Relaxed surfaces of SnGeTe2 (Pm)

Miller indices refer to the conventional cell with roughly a = 4.6 Å, b = 4.4 Å, c = 6.3 Å, beta = 92.8°. A slab's termination, or an adsorbate's site, needn't be the most stable one. Unless it was free, the lattice is the bulk crystal's, which may come from another functional.

A (110) slab (5 Ge, 5 Sn and 10 Te atoms), relaxed in r2SCAN+rVV10 with the first 4 atoms held:
20
Lattice="6.222 0 0 -0.1903 6.2307 0 0 0 26.9718" pbc="T T F"
Te 3.229 0.005 13.41
Te -0.031 3.027 13.355
Sn 0.015 6.05 13.489
Ge 3.358 2.808 13.617
Te 3.178 0.111 7.223
Te 6.104 3.082 7.422
Sn -0.002 6.056 7.375
Ge 3.335 2.873 7.6
Ge 0.2 2.906 10.239
Sn 3.067 6.084 10.2
Te 0.072 0.035 10.319
Te 3.023 3.068 10.372
Te 3.08 3.02 16.539
Ge 0.24 2.851 16.569
Sn 3.116 6.05 16.594
Te -0.064 6.227 16.614
Ge 3.438 2.786 19.335
Te -0.03 3.032 19.397
Te 3.255 0.06 19.625
Sn 0.068 6.011 19.573

A (010) slab (8 Ge, 8 Sn and 16 Te atoms), relaxed in r2SCAN+rVV10:
32
Lattice="6.2336 0 0 0.3799 8.9478 0 0 0 31.5596" pbc="T T F"
Te 0.435 2.394 7.074
Ge 3.111 2.386 7.608
Sn 0.07 0.32 9.163
Sn 6.348 4.38 9.252
Te 3.375 4.578 9.345
Te 3.32 0.301 9.409
Te 0.282 2.289 11.404
Te 0.456 6.771 11.424
Ge 3.161 2.138 11.477
Ge 3.186 6.438 11.548
Te 3.217 0.151 13.601
Sn 6.368 4.664 13.607
Sn 6.59 8.861 13.615
Te 3.385 4.62 13.679
Ge 3.059 2.002 15.712
Te 0.248 2.283 15.725
Ge 3.248 6.476 15.848
Te 0.438 6.756 15.835
Te 3.195 0.146 17.88
Sn 6.4 4.387 17.944
Sn 6.178 0.19 17.953
Te 3.407 4.625 17.958
Ge 2.996 1.965 20.011
Te 0.266 2.297 20.136
Ge 3.351 6.612 20.083
Te 0.472 6.763 20.155
Te 3.185 0.104 22.215
Te 3.51 4.775 22.15
Sn 6.538 8.854 22.308
Sn 0.26 4.794 22.396
Ge 3.301 6.86 23.951
Te 0.625 6.868 24.485

A (001) slab (3 Ge, 3 Sn and 6 Te atoms), relaxed in r2SCAN+rVV10 with the first 4 atoms held:
12
Lattice="4.3199 0 0 0 4.4779 0 0 0 29.9383" pbc="T T F"
Sn 0 4.189 13.368
Te 2.16 1.828 13.551
Ge 2.16 2.007 16.359
Te 0 3.86 16.57
Sn 0 4.212 7.239
Te 2.16 1.755 7.364
Ge 2.16 2.051 10.161
Te 0 3.914 10.191
Te 2.16 1.615 19.652
Sn 0 3.991 19.797
Ge 2.16 1.886 22.445
Te 0 3.673 22.762

A (10-1) slab (8 Ge, 8 Sn and 16 Te atoms), relaxed in r2SCAN+rVV10 with the first 12 atoms held:
32
Lattice="7.5195 0 0 0 8.6398 0 0 0 29.1155" pbc="T T F"
Te 0.045 0 12.492
Te 3.684 2.16 12.5
Te 0.045 4.32 12.492
Te 3.684 6.48 12.5
Sn 2.513 0 14.558
Sn 2.513 4.32 14.558
Ge 6.269 2.16 14.784
Ge 6.269 6.48 14.784
Te 5.055 0 16.2
Te 1.175 2.16 16.209
Te 5.055 4.32 16.2
Te 1.175 6.48 16.209
Sn 7.428 0 7.249
Ge 3.725 2.17 7.512
Ge 3.725 6.47 7.512
Te 6.193 2.198 8.747
Te 6.193 6.442 8.747
Te 2.518 4.32 8.826
Te 2.436 0 8.896
Sn 5.126 0 10.732
Sn 4.919 4.32 10.822
Ge 1.264 2.176 11.113
Ge 1.264 6.463 11.113
Sn 0.205 0 18.196
Sn 7.346 4.32 18.284
Ge 3.758 2.097 18.405
Ge 3.758 6.543 18.405
Te 2.628 0 19.844
Te 2.567 4.32 19.81
Te 6.125 2.103 19.929
Te 6.125 6.537 19.929
Sn 4.976 4.32 21.469

A (111) slab (6 Ge, 6 Sn and 12 Te atoms), relaxed in r2SCAN+rVV10 with the first 8 atoms held:
24
Lattice="6.222 0 0 2.809 7.0448 0 0 0 29.4557" pbc="T T F"
Sn 3.015 4.149 12.637
Te 6.038 4.35 12.648
Te 6.191 0.041 13.932
Ge 6.167 6.774 14.07
Sn 6.237 2.696 15.386
Te 3.039 2.897 15.397
Te 6.001 5.633 16.681
Ge 3.167 5.321 16.819
Te 3.058 0.287 7.169
Sn 0.15 0.205 7.271
Te 6.023 2.801 8.576
Ge 3.231 2.541 8.684
Sn 6.04 5.692 9.742
Te 2.807 5.84 9.883
Ge 6.366 1.281 11.237
Te 2.981 1.417 11.262
Sn 3.178 1.257 18.175
Te 6.224 1.377 18.267
Ge 6.379 3.949 19.521
Te 2.97 4.253 19.484
Sn 0.171 0.217 21.021
Te 3.145 0.18 20.984
Ge 3.389 2.755 21.853
Te 6.109 3.021 22.097
